Relaxed structures from a DFT study of C on Si's site next to interstitial Ni in Si (Fd-3m)

They can include metastable forms, forms that only their symmetry keeps from distorting, and reference structures, such as a clean host or a free molecule. Many lattices were held, and may come from another functional. Learned potentials proposed many of the starting structures, and made any amorphous part.

A supercell with the defect (1 C, 1 Ni and 215 Si atoms), relaxed in r2SCAN:
217
Lattice="16.3327 0 0 0 0 16.3327 0 -16.3327 0" pbc="T T T"
Si 0.64 -15.657 0.644
Si 14.286 -12.975 0.641
Si 11.573 -4.725 0.644
Si 8.89 -2.038 0.641
Si 6.129 -15.654 0.676
Si 11.566 -15.65 0.682
Si 3.4 -12.934 0.678
Si 8.846 -12.93 0.68
Si 0.677 -10.212 0.678
Si 6.124 -10.208 0.679
Si 11.57 -10.213 0.676
Si 3.403 -7.487 0.68
Si 8.849 -7.484 0.678
Si 14.29 -7.483 0.677
Si 0.681 -4.765 0.682
Si 6.128 -4.761 0.678
Si 3.397 -2.041 0.677
Si 14.296 -2.048 0.685
Si 4.765 -14.294 2.039
Si 10.206 -14.289 2.041
Si 15.648 -14.296 2.035
Si 2.042 -11.57 2.04
Si 7.486 -11.569 2.041
Si 12.931 -11.594 2.016
Si 4.764 -8.847 2.041
Si 10.211 -8.849 2.038
Si 15.65 -8.846 2.038
Si 2.042 -6.125 2.042
Si 7.486 -6.125 2.04
Si 12.931 -6.1 2.018
Si 4.762 -3.401 2.037
Si 10.213 -3.399 2.036
Si 15.655 -3.405 2.045
Si 2.016 -0.681 2.019
Si 7.51 -0.681 2.015
Si 12.931 -0.681 2.039
Si 3.393 -15.657 3.388
Si 8.846 -15.652 3.4
Si 14.289 -15.655 3.404
Si 0.678 -12.933 3.399
Si 6.125 -12.932 3.404
Si 11.568 -12.93 3.4
Si 3.402 -10.209 3.403
Si 8.848 -10.209 3.403
Si 14.286 -10.216 3.389
Si 0.678 -7.486 3.405
Si 6.125 -7.486 3.403
Si 11.573 -7.477 3.388
Si 3.402 -4.762 3.405
Si 8.849 -4.762 3.399
Si 14.291 -4.762 3.404
Si 0.678 -2.042 3.404
Si 6.131 -2.038 3.387
Si 11.571 -2.041 3.404
Si 2.045 -14.293 4.758
Si 7.487 -14.293 4.766
Si 12.926 -14.292 4.76
Si 4.764 -11.569 4.763
Si 10.209 -11.57 4.766
Si 15.651 -11.565 4.757
Si 2.041 -8.846 4.764
Si 7.486 -8.847 4.763
Si 12.931 -8.843 4.763
Si 4.763 -6.124 4.764
Si 10.21 -6.128 4.758
Si 15.65 -6.124 4.769
Si 2.04 -3.4 4.768
Si 7.481 -3.401 4.756
Si 12.934 -3.399 4.769
Si 4.76 -0.681 4.763
Si 10.208 -0.677 4.76
Si 15.648 -0.684 4.769
Si 0.683 -15.654 6.12
Si 6.129 -15.654 6.132
Si 11.567 -15.652 6.125
Si 3.403 -12.931 6.124
Si 8.853 -12.937 6.133
Si 14.28 -12.918 6.114
Si 0.678 -10.206 6.125
Si 6.125 -10.21 6.125
Si 11.57 -10.213 6.132
Si 3.402 -7.486 6.126
Si 8.847 -7.487 6.124
Si 14.286 -7.471 6.143
Si 0.678 -4.762 6.133
Si 6.122 -4.762 6.125
Si 11.57 -4.768 6.12
Si 3.387 -2.037 6.142
Si 8.832 -2.031 6.113
Si 14.298 -2.049 6.146
Si 15.668 -14.26 7.45
Si 10.177 -3.417 7.45
Si 4.763 -14.293 7.487
Si 10.215 -14.298 7.501
Si 2.044 -11.566 7.485
Si 7.487 -11.571 7.486
Si 12.925 -11.584 7.507
Si 4.764 -8.847 7.486
Si 10.21 -8.846 7.487
Si 15.649 -8.845 7.49
Si 2.042 -6.125 7.489
Si 7.484 -6.127 7.485
Si 12.929 -6.095 7.518
Si 4.762 -3.4 7.49
Si 15.653 -3.404 7.51
Si 2.012 -0.679 7.517
Si 7.501 -0.676 7.508
Si 12.929 -0.677 7.477
Si 14.355 -15.613 8.825
Si 0.683 -12.925 8.847
Si 6.125 -12.931 8.85
Si 3.403 -10.206 8.849
Si 8.847 -10.209 8.85
Si 6.122 -7.487 8.849
Si 8.842 -4.766 8.847
Si 11.528 -2.105 8.827
Si 3.4 -15.653 8.852
Si 8.877 -15.656 8.886
Si 11.572 -12.961 8.885
Si 14.29 -10.212 8.852
Si 0.676 -7.482 8.853
Si 11.569 -7.484 8.852
Si 3.398 -4.761 8.853
Si 14.285 -4.718 8.902
Si 0.635 -2.037 8.901
Si 6.128 -2.042 8.852
Ni 12.524 -0.272 9.832
Si 2.039 -14.291 10.208
Si 7.489 -14.295 10.208
Si 4.764 -11.569 10.21
Si 10.212 -11.572 10.208
Si 15.65 -11.575 10.213
Si 2.04 -8.845 10.212
Si 7.486 -8.847 10.211
Si 12.93 -8.847 10.211
Si 4.762 -6.123 10.212
Si 10.208 -6.122 10.209
Si 15.647 -6.115 10.217
Si 2.033 -3.398 10.217
Si 7.492 -3.401 10.213
Si 4.764 -0.681 10.211
Si 12.94 -14.332 10.259
Si 12.908 -3.337 10.28
Si 10.249 -0.691 10.261
Si 15.588 -0.66 10.279
Si 6.13 -15.657 11.572
Si 0.679 -15.649 11.576
Si 8.895 -12.979 11.561
Si 14.304 -12.957 11.576
Si 3.4 -12.933 11.571
Si 0.678 -10.212 11.571
Si 6.139 -10.223 11.573
Si 11.573 -10.214 11.572
Si 3.389 -7.473 11.574
Si 8.849 -7.484 11.57
Si 14.29 -7.486 11.573
Si 6.128 -4.762 11.57
Si 11.565 -4.764 11.577
Si 0.631 -4.715 11.578
Si 8.871 -2.055 11.577
Si 3.402 -2.041 11.573
Si 11.792 -15.879 11.84
Si 14.064 -1.816 11.766
Si 10.284 -14.368 12.921
Si 15.584 -14.376 12.941
Si 4.765 -14.294 12.93
Si 2.014 -11.598 12.932
Si 7.518 -11.601 12.927
Si 12.936 -11.585 12.927
Si 4.764 -8.848 12.93
Si 10.211 -8.848 12.93
Si 15.652 -8.849 12.931
Si 2.013 -6.096 12.93
Si 7.515 -6.097 12.931
Si 12.932 -6.122 12.933
Si 4.766 -3.402 12.931
Si 10.293 -3.334 12.94
Si 15.569 -3.321 12.927
Si 2.038 -0.682 12.933
Si 7.501 -0.686 12.928
C 12.941 -0.691 13.011
Si 14.107 -15.854 14.139
Si 11.77 -1.859 14.138
Si 3.401 -15.655 14.291
Si 8.858 -15.653 14.289
Si 0.635 -12.978 14.292
Si 6.128 -12.934 14.289
Si 11.569 -12.944 14.289
Si 3.39 -10.222 14.287
Si 8.85 -10.213 14.289
Si 14.289 -10.213 14.289
Si 0.678 -7.485 14.291
Si 6.138 -7.474 14.287
Si 11.57 -7.486 14.292
Si 3.4 -4.762 14.291
Si 14.293 -4.756 14.292
Si 8.894 -4.719 14.291
Si 0.671 -2.045 14.291
Si 6.129 -2.04 14.289
Si 12.923 -14.359 15.593
Si 7.491 -14.293 15.649
Si 4.764 -11.571 15.648
Si 10.21 -11.574 15.648
Si 15.647 -11.579 15.65
Si 2.041 -8.849 15.649
Si 7.488 -8.847 15.648
Si 4.766 -6.124 15.649
Si 2.038 -3.403 15.649
Si 7.496 -3.398 15.649
Si 12.943 -3.345 15.6
Si 10.276 -0.673 15.593
Si 15.594 -0.693 15.601
Si 2.035 -14.297 15.651
Si 12.931 -8.848 15.65
Si 10.213 -6.118 15.65
Si 15.653 -6.122 15.65
Si 4.765 -0.681 15.65
